Relaxed crystal structures

Mg2Ti5N7 (C2/m), relaxed in r2SCAN:
{"group": "C2/m", "cell": {"a": 9.982, "b": 2.995, "c": 8.979, "beta": 95.52}, "sites": [["Mg", "4i", 0.5713, 0, 0.2855], ["Ti", "2a", 0, 0, 0], ["Ti", "4i", 0.2836, 0, 0.1434], ["Ti", "4i", 0.8591, 0, 0.4295], ["N", "4i", 0.9229, 0, 0.2117], ["N", "4i", 0.2188, 0, 0.3604], ["N", "4i", 0.6438, 0, 0.0692], ["N", "2d", 0.5, 0, 0.5]]}

Sc15Ti16N32 (P-4m2), relaxed in r2SCAN:
{"group": "P-4m2", "cell": {"a": 8.69, "c": 8.686}, "sites": [["Sc", "1b", 0.5, 0.5, 0], ["Sc", "2g", 0, 0.5, -0.0007], ["Sc", "4i", 0.249, 0.249, 0.5], ["Sc", "4j", 0.2453, 0, 0.7561], ["Sc", "4k", 0.2488, 0.5, 0.7523], ["Ti", "1d", 0, 0, 0.5], ["Ti", "1c", 0.5, 0.5, 0.5], ["Ti", "2g", 0, 0.5, 0.5004], ["Ti", "4h", 0.2402, 0.2402, 0], ["Ti", "4j", 0.2409, 0, 0.2431], ["Ti", "4k", 0.2468, 0.5, 0.247], ["N", "2e", 0, 0, 0.2656], ["N", "2f", 0.5, 0.5, 0.2551], ["N", "2g", 0, 0.5, 0.2554], ["N", "2g", 0, 0.5, 0.743], ["N", "8l", 0.249, 0.2496, 0.2439], ["N", "4j", 0.2524, 0, 0.0077], ["N", "4j", 0.2507, 0, 0.4943], ["N", "4k", 0.2493, 0.5, 0.0055], ["N", "4k", 0.2502, 0.5, 0.4948]]}

Sc17Ti18N36 (I-4m2), relaxed in r2SCAN:
{"group": "I-4m2", "cell": {"a": 13.039, "c": 8.688}, "sites": [["Sc", "8i", 0.3347, 0, -0.0003], ["Sc", "8g", 0.3338, 0.3338, 0], ["Sc", "2c", 0, 0.5, 0.25], ["Sc", "8i", 0.1635, 0, 0.757], ["Sc", "8h", 0.3332, 0.8332, 0.25], ["Ti", "2b", 0, 0, 0.5], ["Ti", "8i", 0.3316, 0, 0.5011], ["Ti", "8g", 0.1612, 0.1612, 0], ["Ti", "2d", 0, 0.5, 0.75], ["Ti", "8i", 0.1619, 0, 0.2418], ["Ti", "8h", 0.1676, 0.6676, 0.25], ["N", "4e", 0, 0, 0.2664], ["N", "8i", 0.3335, 0, 0.2559], ["N", "8i", 0.3326, 0, 0.7441], ["N", "16j", 0.3336, 0.3337, 0.2559], ["N", "4f", 0, 0.5, 0.5058], ["N", "8i", 0.1691, 0, 0.0076], ["N", "8i", 0.1669, 0, 0.4949], ["N", "16j", 0.3333, 0.1655, 0.5055]]}

Sc17Ti18N36 (I-4m2), relaxed in PBEsol:
{"group": "I-4m2", "cell": {"a": 12.945, "c": 8.628}, "sites": [["Sc", "8i", 0.3344, 0, -0.0002], ["Sc", "8g", 0.3337, 0.3337, 0], ["Sc", "2c", 0, 0.5, 0.25], ["Sc", "8i", 0.1636, 0, 0.7565], ["Sc", "8h", 0.3332, 0.8332, 0.25], ["Ti", "2b", 0, 0, 0.5], ["Ti", "8i", 0.3319, 0, 0.5009], ["Ti", "8g", 0.1617, 0.1617, 0], ["Ti", "2d", 0, 0.5, 0.75], ["Ti", "8i", 0.1623, 0, 0.2427], ["Ti", "8h", 0.1674, 0.6674, 0.25], ["N", "4e", 0, 0, 0.2651], ["N", "8i", 0.3334, 0, 0.2557], ["N", "8i", 0.3325, 0, 0.7443], ["N", "16j", 0.3336, 0.3337, 0.2558], ["N", "4f", 0, 0.5, 0.5057], ["N", "8i", 0.1683, 0, 0.0075], ["N", "8i", 0.1668, 0, 0.495], ["N", "16j", 0.3333, 0.1658, 0.5054]]}

Sc17Ti18N36 (C2/m), relaxed in r2SCAN:
{"group": "C2/m", "cell": {"a": 15.903, "b": 9.18, "c": 10.261, "beta": 99.91}, "sites": [["Sc", "4g", 0, 0.3268, 0], ["Sc", "4i", 0.3335, 0, 0.001], ["Sc", "8j", 0.1634, 0.1634, 0], ["Sc", "2d", 0, 0.5, 0.5], ["Sc", "4h", 0, 0.1668, 0.5], ["Sc", "4i", 0.1667, 0, 0.5003], ["Sc", "8j", 0.3335, 0.167, 0.5023], ["Ti", "4i", 0.2503, 0, 0.2517], ["Ti", "4i", 0.5823, 0, 0.2488], ["Ti", "4i", 0.9191, 0, 0.246], ["Ti", "8j", 0.2505, 0.3321, 0.2493], ["Ti", "8j", 0.5812, 0.3378, 0.2456], ["Ti", "8j", 0.9168, 0.3333, 0.2515], ["N", "4i", 0.1301, 0, 0.1395], ["N", "4i", 0.4594, 0, 0.1318], ["N", "4i", 0.7932, 0, 0.1314], ["N", "8j", 0.1253, 0.3322, 0.1312], ["N", "8j", 0.4582, 0.3283, 0.1394], ["N", "8j", 0.7923, 0.3328, 0.132], ["N", "4i", 0.0408, 0, 0.3675], ["N", "4i", 0.3743, 0, 0.3698], ["N", "4i", 0.7075, 0, 0.3666], ["N", "8j", 0.0408, 0.3335, 0.3679], ["N", "8j", 0.3741, 0.3332, 0.3684], ["N", "8j", 0.7079, 0.3334, 0.3685]]}
